Relaxed structures: IrGaO4

In IrGaO4, a fraction x of the Ga atoms was replaced by Al. Every composition used one cell of 12 atoms with 2 of these sites, and the atoms and the lattice relaxed.

IrGaO4 (I41md), relaxed in PBEsol:
{"group": "I4_1md", "cell": {"a": 6.329, "c": 6.153}, "sites": [["Ga", "4a", 0, 0, 0.7492], ["Ir", "4a", 0, 0, 0.2359], ["O", "8b", 0, 0.1949, 0.9919], ["O", "8b", 0, 0.1959, 0.4863]]}

IrGaO4 (I41md), relaxed in HISS:
{"group": "I4_1md", "cell": {"a": 6.278, "c": 6.109}, "sites": [["Ga", "4a", 0, 0, 0.7501], ["Ir", "4a", 0, 0, 0.2334], ["O", "8b", 0, 0.1963, 0.9918], ["O", "8b", 0, 0.2007, 0.4872]]}

IrGaO4 (I41md), relaxed in HSE06:
{"group": "I4_1md", "cell": {"a": 6.314, "c": 6.131}, "sites": [["Ga", "4a", 0, 0, 0.75], ["Ir", "4a", 0, 0, 0.2347], ["O", "8b", 0, 0.1956, 0.992], ["O", "8b", 0, 0.1985, 0.4864]]}

Ir2AlGaO8 (Imm2), relaxed in PBEsol:
{"group": "Imm2", "cell": {"a": 6.291, "b": 6.292, "c": 6.06}, "sites": [["Al", "2a", 0, 0, 0.7486], ["Ga", "2b", 0, 0.5, 0.0014], ["Ir", "2a", 0, 0, 0.2348], ["Ir", "2b", 0, 0.5, 0.487], ["O", "4c", 0.1967, 0.5, 0.7375], ["O", "4c", 0.2012, 0.5, 0.2418], ["O", "4d", 0, 0.1926, 0.9828], ["O", "4d", 0, 0.1936, 0.4935]]}

Ir2AlGaO8 (Imm2), relaxed in HISS:
{"group": "Imm2", "cell": {"a": 6.238, "b": 6.242, "c": 6.024}, "sites": [["Al", "2a", 0, 0, 0.2495], ["Ga", "2b", 0, 0.5, 0.4984], ["Ir", "2a", 0, 0, 0.7673], ["Ir", "2b", 0, 0.5, 0.015], ["O", "4c", 0.194, 0, 0.0163], ["O", "4c", 0.1984, 0, 0.5068], ["O", "4d", 0, 0.2982, 0.2581], ["O", "4d", 0, 0.2991, 0.7622]]}

Ir2AlGaO8 (Imm2), relaxed in HSE06:
{"group": "Imm2", "cell": {"a": 6.274, "b": 6.275, "c": 6.039}, "sites": [["Al", "2a", 0, 0, 0.25], ["Ga", "2b", 0, 0.5, 0.4983], ["Ir", "2a", 0, 0, 0.7662], ["Ir", "2b", 0, 0.5, 0.0139], ["O", "4c", 0.1933, 0, 0.0168], ["O", "4c", 0.1961, 0, 0.5069], ["O", "4d", 0, 0.2983, 0.258], ["O", "4d", 0, 0.301, 0.7627]]}

IrAlO4 (I41md), relaxed in HISS:
{"group": "I4_1md", "cell": {"a": 6.199, "c": 5.94}, "sites": [["Al", "4a", 0, 0, 0.7514], ["Ir", "4a", 0, 0, 0.2344], ["O", "8b", 0, 0.1986, 0.4942], ["O", "8b", 0, 0.1993, 0.9837]]}

IrAlO4 (I41md), relaxed in HSE06:
{"group": "I4_1md", "cell": {"a": 6.232, "c": 5.95}, "sites": [["Al", "4a", 0, 0, 0.7512], ["Ir", "4a", 0, 0, 0.2354], ["O", "8b", 0, 0.1966, 0.4943], ["O", "8b", 0, 0.1991, 0.9832]]}
